Relaxed point defects in ZnSnIn2P4 (I-4)

Each is one defect in a periodic cell, named by the atoms that it adds and removes. Nearby atoms may have rearranged, and its site needn't be the most stable one. Unless it was free, the lattice is the bulk crystal's, which may come from another functional.

Zn in place of one Sn atom (In12P24Sn5Zn7, charge -1, atomic moments summing to 0.6 μB), relaxed in r2SCAN:
48
Lattice="2.8925 -8.6775 -5.7662 2.8925 8.6775 -5.7662 8.6775 -2.8925 5.7662" pbc="T T T"
Sn 5.78 -2.877 -8.654
In 8.633 0.053 -8.625
P 10.067 -1.522 -7.152
P 7.221 1.617 -7.209
P 4.354 4.159 -7.207
P 7.281 -4.251 -7.149
P 4.278 -1.529 -7.136
Zn 8.682 -2.888 -5.778
In 5.828 0.044 -5.822
Zn 8.655 2.836 -5.801
Zn 2.923 2.936 -5.805
In 5.738 5.739 -5.817
In 5.734 -5.731 -5.734
Zn 2.952 -2.927 -5.734
Zn 14.411 -2.863 -5.731
In 11.621 -0.054 -5.737
P 7.306 -7.28 -4.395
P 10.042 -4.276 -4.376
P 7.305 -1.511 -4.392
P 4.242 1.494 -4.395
P 10.052 1.488 -4.387
P 7.32 4.273 -4.4
P 4.254 7.291 -4.391
P 4.17 -4.363 -4.298
P 13.184 -1.43 -4.304
Zn 2.894 -5.787 -2.893
Sn 8.675 -5.788 -2.883
In 5.735 -2.933 -2.933
In 11.625 -2.849 -2.925
Sn 2.893 0 -2.876
Sn 8.679 -0.013 -2.895
In 11.618 2.832 -2.852
In 5.774 2.89 -2.898
Sn 8.669 5.778 -2.894
P 10.183 -7.137 -1.365
P 7.165 -4.433 -1.379
P 4.393 -1.373 -1.375
P 10.187 -1.362 -1.38
P 1.386 1.353 -1.361
P 7.174 1.356 -1.385
P 10.192 4.426 -1.389
In 8.684 -2.906 -0.016
Zn 5.777 -0.003 -0.007
In 8.678 2.902 -0.011
P 10.217 -4.41 1.385
P 7.149 -1.393 1.38
P 10.207 1.388 1.375
In 8.682 0.001 2.896

Zn in place of one In atom (In11P24Sn6Zn7, charge -1), relaxed in r2SCAN:
48
Lattice="2.8925 -8.6775 -5.7662 2.8925 8.6775 -5.7662 8.6775 -2.8925 5.7662" pbc="T T T"
Sn 5.769 -2.865 -8.604
In 8.639 0.022 -8.598
Sn 5.806 2.856 -8.607
P 7.305 -4.264 -7.159
P 4.376 -1.461 -7.051
P 10.072 -1.534 -7.138
P 7.195 1.446 -7.054
P 4.28 4.247 -7.145
In 5.787 -5.781 -5.77
Zn 2.932 -2.865 -5.782
Zn 5.783 -0.006 -5.763
Zn 8.645 2.857 -5.803
Zn 8.653 -2.872 -5.74
Zn 2.922 2.859 -5.743
P 7.237 -1.424 -4.488
P 4.329 1.41 -4.483
P 7.303 -7.299 -4.375
P 4.243 -4.302 -4.375
P 10.046 -4.275 -4.37
P 13.109 -1.508 -4.379
P 10.03 1.501 -4.39
P 7.32 4.275 -4.4
P 4.254 7.283 -4.373
Sn 8.674 -5.787 -2.884
In 5.805 -2.858 -2.937
Sn 2.924 0.017 -2.926
Sn 8.641 -0.031 -2.924
In 5.757 2.855 -2.934
Sn 8.666 5.781 -2.884
In 11.611 -2.919 -2.831
P 10.193 -7.132 -1.377
P 7.153 -4.427 -1.399
P 4.394 -1.361 -1.395
P 10.168 -1.352 -1.391
P 1.403 1.35 -1.395
P 7.172 1.355 -1.393
P 10.18 4.427 -1.382
In 8.688 -8.676 0.01
In 2.891 -2.888 -0.003
In 8.671 -2.901 -0.014
Zn 0.009 -0.002 0.003
Zn 5.777 0.001 -0.006
In 8.673 2.884 -0.001
P 10.21 -4.399 1.37
P 7.141 -1.394 1.378
P 10.228 1.394 1.386
In 8.679 -5.791 2.879
In 8.682 0.002 2.88

Sn in place of one P atom (In12P23Sn7Zn6, charge -1), loosely relaxed in r2SCAN:
48
Lattice="2.8925 -8.6775 -5.7662 2.8925 8.6775 -5.7662 8.6775 -2.8925 5.7662" pbc="T T T"
Sn 5.792 -2.871 -8.618
In 8.654 -0.004 -8.589
P 7.297 -4.213 -7.165
P 4.255 4.232 -7.167
P 4.283 -1.528 -7.133
P 10.096 -1.547 -7.139
P 7.264 1.541 -7.116
Zn 2.953 -8.642 -5.763
In 5.815 -5.759 -5.785
Zn 2.892 -2.884 -5.76
Zn 8.709 -2.921 -5.776
In 5.741 5.775 -5.792
In 5.775 -0.007 -5.74
P 4.202 1.515 -4.451
P 4.258 -4.279 -4.389
P 10.075 -4.246 -4.355
P 7.336 -1.542 -4.445
P 13.129 -1.503 -4.393
P 10.082 1.483 -4.445
P 7.326 4.318 -4.441
P 4.262 7.295 -4.37
P 7.256 -7.288 -4.327
In 5.727 2.955 -2.98
Sn 2.899 -5.781 -2.882
Sn 8.697 -5.772 -2.897
In 5.802 -2.874 -2.896
In 11.6 -2.88 -2.861
Sn 2.891 0.024 -2.906
Sn 8.708 -0.032 -2.949
Sn 8.697 5.738 -2.856
P 10.21 -7.133 -1.405
P 7.176 -4.428 -1.394
P 4.335 -1.392 -1.401
P 10.192 -1.377 -1.415
P 1.415 1.392 -1.394
P 10.261 4.452 -1.36
Sn 7.064 1.319 -1.278
In 8.725 -8.678 -0.032
Zn 5.797 -5.786 0
In 8.672 -2.875 -0.029
Zn 11.52 -0.003 -0.038
In 8.767 2.955 0.046
Zn 5.607 -0.154 0.159
P 10.201 -4.382 1.364
P 7.129 -1.43 1.415
P 10.264 1.412 1.405
In 8.693 0.016 2.847
In 8.67 -5.789 2.859

Sn in place of one Zn atom (In12P24Sn7Zn5, charge +2), loosely relaxed in r2SCAN:
48
Lattice="2.8925 -8.6775 -5.7662 2.8925 8.6775 -5.7662 8.6775 -2.8925 5.7662" pbc="T T T"
Sn 5.733 -2.935 -8.603
P 7.303 -4.247 -7.152
P 4.279 -1.536 -7.127
P 10.057 -1.547 -7.145
P 7.297 1.535 -7.123
P 4.276 4.232 -7.143
Zn 2.892 -2.899 -5.766
Zn 8.669 -2.893 -5.759
In 5.791 -0.003 -5.757
Zn 2.894 2.869 -5.766
In 5.831 -5.737 -5.713
P 7.333 -7.289 -4.395
P 4.251 -4.269 -4.385
P 10.025 -4.286 -4.391
P 7.325 -1.504 -4.398
P 4.256 1.504 -4.394
P 10.027 1.494 -4.388
P 7.314 4.266 -4.393
P 13.029 -1.443 -4.32
P 4.323 7.215 -4.316
Sn 8.664 -5.773 -2.877
In 5.806 -2.885 -2.888
Sn 2.934 -0.046 -2.933
Sn 8.674 -0.011 -2.886
In 5.782 2.885 -2.884
In 5.828 -8.62 -2.844
Sn 2.948 -5.757 -2.845
In 11.516 -2.945 -2.834
P 1.462 1.437 -1.457
P 10.11 4.343 -1.47
P 10.183 -7.129 -1.387
P 7.166 -4.427 -1.379
P 4.408 -1.354 -1.387
P 10.179 -1.351 -1.378
P 7.17 1.349 -1.396
In 8.637 -8.636 -0.058
In 2.938 -2.933 -0.06
Zn 5.8 -5.778 0.006
In 8.672 -2.893 -0.021
Zn 5.785 0.01 -0.016
In 8.625 2.846 0.038
P 7.14 -1.39 1.349
P 10.209 -4.394 1.351
P 10.217 1.38 1.36
In 8.735 -5.839 2.821
Sn 5.741 -2.848 2.827
In 8.619 0.04 2.831
Sn 8.676 -2.897 5.754

Sn in place of one Zn atom (In12P24Sn7Zn5, charge +1, atomic moments summing to 0.6 μB), relaxed in r2SCAN:
48
Lattice="2.8925 -8.6775 -5.7662 2.8925 8.6775 -5.7662 8.6775 -2.8925 5.7662" pbc="T T T"
Sn 5.77 -2.968 -8.582
P 7.328 -4.274 -7.114
P 10.091 -1.551 -7.114
P 4.292 -1.55 -7.13
P 7.299 1.543 -7.14
P 4.251 4.269 -7.138
Zn 2.895 -2.898 -5.763
Zn 8.685 -2.892 -5.751
In 5.81 -0.009 -5.781
In 5.835 -5.76 -5.715
P 7.329 -7.309 -4.376
P 4.248 -4.283 -4.383
P 10.036 -4.291 -4.381
P 7.324 -1.509 -4.395
P 4.28 1.505 -4.434
P 10.017 1.497 -4.402
P 7.295 4.26 -4.424
P 13.004 -1.418 -4.274
P 4.366 7.161 -4.224
Sn 2.942 -0.01 -2.958
Sn 8.668 -5.781 -2.879
In 5.789 -2.884 -2.888
Sn 8.676 -0.006 -2.889
In 5.783 2.884 -2.894
In 5.843 -8.652 -2.814
Sn 2.913 -5.746 -2.834
In 11.525 -2.935 -2.824
P 1.511 1.507 -1.539
P 10.062 4.342 -1.508
P 10.186 -7.132 -1.384
P 7.164 -4.427 -1.384
P 4.379 -1.355 -1.394
P 10.163 -1.353 -1.367
P 7.151 1.331 -1.4
In 8.66 -8.644 -0.026
Zn 5.793 -5.779 -0.003
In 2.903 -2.918 -0.035
In 8.659 -2.891 -0.007
Sn 0.043 -0.004 -0.012
Zn 5.77 -0.007 -0.019
Zn 11.567 -0.013 -0.007
In 8.625 2.858 0.001
P 10.223 1.409 1.337
P 10.207 -4.394 1.353
P 7.124 -1.39 1.358
In 8.697 -5.819 2.822
Sn 5.715 -2.87 2.816
In 8.635 0.064 2.803

Sn in place of one In atom (In11P24Sn7Zn6, charge -1), relaxed in r2SCAN:
48
Lattice="2.8925 -8.6775 -5.7662 2.8925 8.6775 -5.7662 8.6775 -2.8925 5.7662" pbc="T T T"
Sn 5.688 -2.852 -8.605
Sn 5.761 2.894 -8.634
P 10.041 -1.567 -7.181
P 7.286 1.51 -7.174
P 4.229 4.243 -7.156
P 7.1 -4.173 -7.101
P 4.233 -1.462 -7.119
Zn 8.623 -2.91 -5.794
In 5.721 -5.78 -5.744
In 5.785 0.036 -5.72
Zn 2.93 2.877 -5.709
P 7.405 4.352 -4.584
P 10.052 -4.298 -4.464
P 7.32 -7.28 -4.409
P 4.221 -4.277 -4.355
P 7.315 -1.523 -4.38
P 13.108 -1.501 -4.422
P 10.024 1.458 -4.391
P 4.217 7.262 -4.38
P 4.382 1.62 -4.274
In 5.78 -8.69 -2.918
Sn 8.709 -5.764 -2.916
In 5.774 -2.9 -2.855
In 11.577 -2.898 -2.927
Sn 8.731 -0.106 -2.852
Sn 2.934 0.073 -2.883
Sn 6.006 3.084 -2.677
P 10.176 -7.135 -1.384
P 7.197 -4.439 -1.396
P 4.367 -1.353 -1.387
P 10.265 -1.411 -1.359
P 7.25 1.143 -1.354
P 1.368 1.346 -1.372
P 10.16 4.38 -1.403
Zn 5.82 -5.834 -0.06
In 8.663 2.811 -0.051
In 8.66 -8.697 -0.039
Zn 11.561 -5.77 0.007
In 2.845 -2.885 -0.05
In 8.685 -2.889 -0.013
Zn 5.769 -0.066 0.026
Zn 11.55 5.745 -0.02
P 10.229 -4.363 1.39
P 7.167 -1.392 1.393
P 10.207 1.39 1.394
In 8.675 -5.786 2.845
Sn 5.792 -2.909 2.845
In 8.68 0.009 2.899

In in place of one P atom (In13P23Sn6Zn6, charge -2), loosely relaxed in r2SCAN:
48
Lattice="2.8925 -8.6775 -5.7662 2.8925 8.6775 -5.7662 8.6775 -2.8925 5.7662" pbc="T T T"
Sn 5.796 -2.874 -8.611
In 8.656 -0.005 -8.567
P 7.307 -4.205 -7.171
P 4.245 4.226 -7.172
P 10.112 -1.558 -7.139
P 4.284 -1.522 -7.133
P 7.254 1.541 -7.101
In 5.83 -5.751 -5.795
Zn 2.89 -2.876 -5.761
Zn 8.716 -2.929 -5.773
In 5.737 5.768 -5.794
In 5.768 -0.011 -5.721
P 7.35 -1.543 -4.455
P 4.199 1.529 -4.46
P 10.087 1.475 -4.451
P 4.261 -4.275 -4.388
P 10.095 -4.25 -4.36
P 13.137 -1.504 -4.395
P 7.33 4.326 -4.443
P 4.272 7.297 -4.358
P 7.24 -7.292 -4.313
In 5.763 2.922 -2.95
Sn 2.901 -5.781 -2.878
Sn 8.704 -5.765 -2.913
In 5.811 -2.854 -2.901
In 11.597 -2.879 -2.862
Sn 2.899 0.037 -2.913
Sn 8.661 0.01 -2.914
Sn 8.722 5.721 -2.852
P 10.215 -7.129 -1.415
P 7.175 -4.427 -1.404
P 4.321 -1.395 -1.401
P 10.19 -1.377 -1.436
P 1.416 1.403 -1.401
P 10.283 4.438 -1.341
In 7.008 1.291 -1.226
In 8.73 -8.675 -0.035
Zn 5.804 -5.782 0.006
In 8.667 -2.857 -0.046
Zn 0.076 0.035 0.002
Zn 11.504 -0.013 -0.046
In 8.746 2.908 -0.001
Zn 5.576 -0.164 0.174
P 10.194 -4.371 1.36
P 7.114 -1.422 1.406
P 10.278 1.422 1.402
In 8.697 0.026 2.821
In 8.664 -5.79 2.852

In in place of one P atom (In13P23Sn6Zn6, charge -1, atomic moments summing to 0.5 μB), loosely relaxed in r2SCAN:
48
Lattice="2.8925 -8.6775 -5.7662 2.8925 8.6775 -5.7662 8.6775 -2.8925 5.7662" pbc="T T T"
Sn 5.802 -2.853 -8.614
In 8.655 0.001 -8.583
P 7.291 -4.197 -7.161
P 10.11 -1.543 -7.151
P 4.268 4.242 -7.171
P 4.281 -1.521 -7.138
P 7.267 1.545 -7.113
In 5.797 -5.736 -5.796
Zn 8.736 -2.931 -5.787
In 5.776 5.749 -5.774
In 5.786 -0.025 -5.745
P 7.359 -1.555 -4.474
P 4.171 1.48 -4.49
P 4.253 -4.263 -4.385
P 13.148 -1.506 -4.4
P 10.09 1.47 -4.448
P 7.313 4.261 -4.397
P 4.287 7.291 -4.376
P 7.243 -7.243 -4.317
P 10.091 -4.23 -4.338
In 5.621 2.9 -2.965
Sn 2.905 -5.779 -2.884
Sn 8.712 -5.75 -2.886
In 5.832 -2.871 -2.918
In 11.612 -2.86 -2.859
Sn 2.881 0.012 -2.912
Sn 8.678 -0.017 -2.947
Sn 8.696 5.73 -2.864
P 10.218 -7.133 -1.41
P 7.175 -4.419 -1.387
P 4.364 -1.386 -1.412
P 10.197 -1.362 -1.436
P 1.413 1.385 -1.398
P 10.243 4.434 -1.352
In 7.037 1.349 -1.27
In 8.689 -2.857 -0.051
Zn 11.518 0.005 -0.057
In 8.737 -8.681 -0.032
Zn 5.811 -5.79 0.008
Zn 11.567 -5.767 0.002
Zn 0.065 0.016 -0.003
In 8.756 2.916 0.089
Zn 5.517 -0.163 0.221
P 10.185 -4.383 1.361
P 7.134 -1.407 1.392
P 10.302 1.413 1.418
In 8.709 0.028 2.841
In 8.66 -5.792 2.859

In in place of one Zn atom (In13P24Sn6Zn5, charge +1), loosely relaxed in r2SCAN:
48
Lattice="2.8925 -8.6775 -5.7662 2.8925 8.6775 -5.7662 8.6775 -2.8925 5.7662" pbc="T T T"
Sn 5.763 -2.925 -8.616
P 7.308 -4.251 -7.142
P 4.285 -1.539 -7.134
P 10.078 -1.543 -7.136
P 7.297 1.538 -7.139
P 4.272 4.251 -7.144
Zn 2.895 -2.896 -5.765
Zn 8.682 -2.891 -5.763
In 5.8 -0.003 -5.77
In 5.823 -5.758 -5.735
P 7.329 -7.295 -4.389
P 4.252 -4.282 -4.387
P 10.03 -4.286 -4.385
P 7.324 -1.509 -4.397
P 4.264 1.502 -4.409
P 10.024 1.492 -4.401
P 7.31 4.269 -4.408
P 13.026 -1.437 -4.306
P 4.33 7.216 -4.303
Sn 2.916 -5.76 -2.852
Sn 8.672 -5.782 -2.878
In 5.794 -2.889 -2.888
Sn 2.924 -0.019 -2.925
Sn 8.672 -0.007 -2.887
In 5.783 2.887 -2.89
In 5.824 -8.65 -2.846
In 11.53 -2.923 -2.839
P 1.468 1.441 -1.466
P 10.104 4.345 -1.476
P 10.189 -7.137 -1.386
P 7.167 -4.43 -1.381
P 4.395 -1.359 -1.388
P 10.167 -1.354 -1.369
P 7.161 1.344 -1.39
In 8.661 -8.65 -0.029
Zn 5.792 -5.783 0.001
In 2.913 -2.916 -0.033
In 8.663 -2.894 -0.008
Zn 5.779 -0.003 -0.012
Zn 11.57 -0.012 -0.004
In 8.637 2.866 0.01
P 10.21 -4.393 1.358
P 7.133 -1.392 1.364
P 10.217 1.397 1.354
In 8.703 -5.823 2.83
Sn 5.746 -2.875 2.84
In 8.65 0.033 2.835
In 8.677 -2.895 5.756
